Relaxed structures: I41/amd Sn(110) on Fddd TiSi2(010)

6 cells of Sn(110) on 4 of TiSi2(010), with [1-10] along [30-1]; the film is strained by +2.9% and +0.2% in the plane and −0.9% along its normal. The learned potential PET-MAD placed the film on the substrate, for up to three pairs of terminations. DFT then relaxed up to 6 Å on each side of the interface, with the rest of the substrate held and the rest of the film rigid, and the same atoms of each slab alone.

The interface (Si48Sn36Ti24), relaxed in r2SCAN+rVV10:
108
Lattice="7.1659 4.2541 0 -4.7772 8.5082 0 0 0 38.4" pbc="T T F"
Si 1.184 6.37 7.672
Si 5.962 6.37 7.672
Si -1.204 10.623 7.672
Si 3.573 10.623 7.672
Ti -2.383 4.252 8.206
Ti 2.394 4.252 8.206
Ti -4.772 8.506 8.206
Ti 0.005 8.506 8.206
Si 1.194 2.13 8.947
Si -1.194 6.384 8.947
Si 3.583 6.384 8.947
Si 1.194 10.638 8.947
Si 0.002 4.255 9.351
Si 4.779 4.255 9.351
Si -2.387 8.509 9.351
Si 2.391 8.509 9.351
Ti 3.581 2.128 10.279
Ti 1.192 6.383 10.279
Ti 5.969 6.383 10.279
Ti 3.581 10.636 10.279
Si -0.001 0.001 10.962
Si -2.389 4.255 10.962
Si 2.388 4.255 10.962
Si -0.001 8.509 10.962
Si 1.191 2.126 11.519
Si -1.198 6.38 11.519
Si 3.579 6.38 11.519
Si 1.191 10.634 11.519
Ti 0 4.255 12.252
Ti 4.778 4.255 12.252
Ti -2.388 8.509 12.252
Ti 2.389 8.509 12.252
Si -1.194 2.127 12.977
Si 3.583 2.127 12.977
Si -3.583 6.381 12.977
Si 1.194 6.381 12.977
Si 0 0 13.598
Si -2.389 4.254 13.598
Si 2.389 4.254 13.598
Si 0 8.508 13.598
Ti 1.193 2.129 14.338
Ti -1.195 6.383 14.331
Ti 3.578 6.389 14.324
Ti 1.197 10.632 14.324
Si -0.002 4.254 15.04
Si 4.777 4.257 15.029
Si -2.386 8.514 15.035
Si 2.389 8.511 15.075
Si 3.587 2.131 15.63
Si -3.58 6.385 15.636
Si 1.192 6.384 15.634
Si 5.967 6.383 15.628
Ti 0.001 0.003 16.389
Ti -2.386 4.261 16.379
Ti 2.386 4.26 16.388
Ti 0 8.51 16.385
Si 3.565 6.399 17.139
Si 1.214 10.628 17.145
Si 1.195 2.132 17.217
Si -1.193 6.385 17.163
Si 4.775 4.26 17.54
Si -0.023 4.239 17.569
Si -2.368 8.533 17.561
Si 2.391 8.513 17.682
Ti 1.176 6.339 18.368
Ti -3.561 6.429 18.371
Ti 5.915 6.38 18.364
Ti -1.136 10.644 18.365
Si 0.092 0.116 19.019
Si 2.261 4.121 19.023
Si 0.092 8.506 19.012
Si 4.672 8.508 19.006
Sn 4.772 4.28 20.396
Sn -1.183 6.378 20.377
Sn 3.204 6.748 20.398
Sn -2.484 9.117 20.44
Sn 1.537 10.302 20.378
Sn 0.068 3.626 20.484
Sn -3.432 6.269 22.636
Sn -0.233 0.561 22.701
Sn 2.429 4.034 22.717
Sn 0.901 6.926 22.67
Sn 5.092 7.62 22.79
Sn -0.572 9.799 22.769
Sn 1.379 2.039 24.724
Sn -0.207 4.874 24.657
Sn 4.137 5.537 24.701
Sn -1.788 7.732 24.694
Sn 2.552 8.495 24.665
Sn 1.008 11.353 24.712
Sn -0.86 1.901 26.73
Sn 3.519 2.611 26.73
Sn -2.453 4.737 26.73
Sn 1.927 5.447 26.73
Sn -4.045 7.574 26.73
Sn 0.334 8.283 26.73
Sn 0.539 3.672 28.808
Sn 4.918 4.382 28.808
Sn -1.053 6.509 28.808
Sn 3.326 7.218 28.808
Sn -2.646 9.345 28.808
Sn 1.733 10.054 28.808
Sn -0.06 0.483 30.786
Sn -1.652 3.32 30.786
Sn 2.727 4.029 30.786
Sn -3.245 6.156 30.786
Sn 1.135 6.865 30.786
Sn -0.458 9.701 30.786

The strained slab of I41/amd Sn(110) alone (Sn36), relaxed in r2SCAN+rVV10:
36
Lattice="7.1659 4.2541 0 -4.7772 8.5082 0 0 0 24" pbc="T T F"
Sn 0.536 2.898 6.913
Sn 4.914 3.609 6.911
Sn -1.06 5.734 6.909
Sn 3.32 6.443 6.909
Sn -2.651 8.573 6.911
Sn 1.727 9.28 6.91
Sn 2.476 4.075 8.832
Sn 6.854 4.782 8.832
Sn 0.881 6.91 8.829
Sn 5.261 7.617 8.829
Sn -0.711 9.748 8.831
Sn 3.669 10.455 8.828
Sn 1.503 1.734 10.982
Sn -0.089 4.57 10.98
Sn 4.289 5.284 10.981
Sn -1.682 7.406 10.98
Sn 2.697 8.119 10.979
Sn 1.104 10.954 10.981
Sn -0.805 1.94 13
Sn 3.574 2.649 13
Sn -2.398 4.776 13
Sn 1.982 5.485 13
Sn -3.99 7.612 13
Sn 0.389 8.321 13
Sn 0.594 3.711 15.079
Sn 4.973 4.42 15.079
Sn -0.998 6.547 15.079
Sn 3.381 7.256 15.079
Sn -2.591 9.383 15.079
Sn 1.788 10.092 15.079
Sn -0.005 0.522 17.056
Sn -1.597 3.358 17.056
Sn 2.782 4.067 17.056
Sn -3.189 6.194 17.056
Sn 1.19 6.903 17.056
Sn -0.403 9.739 17.056
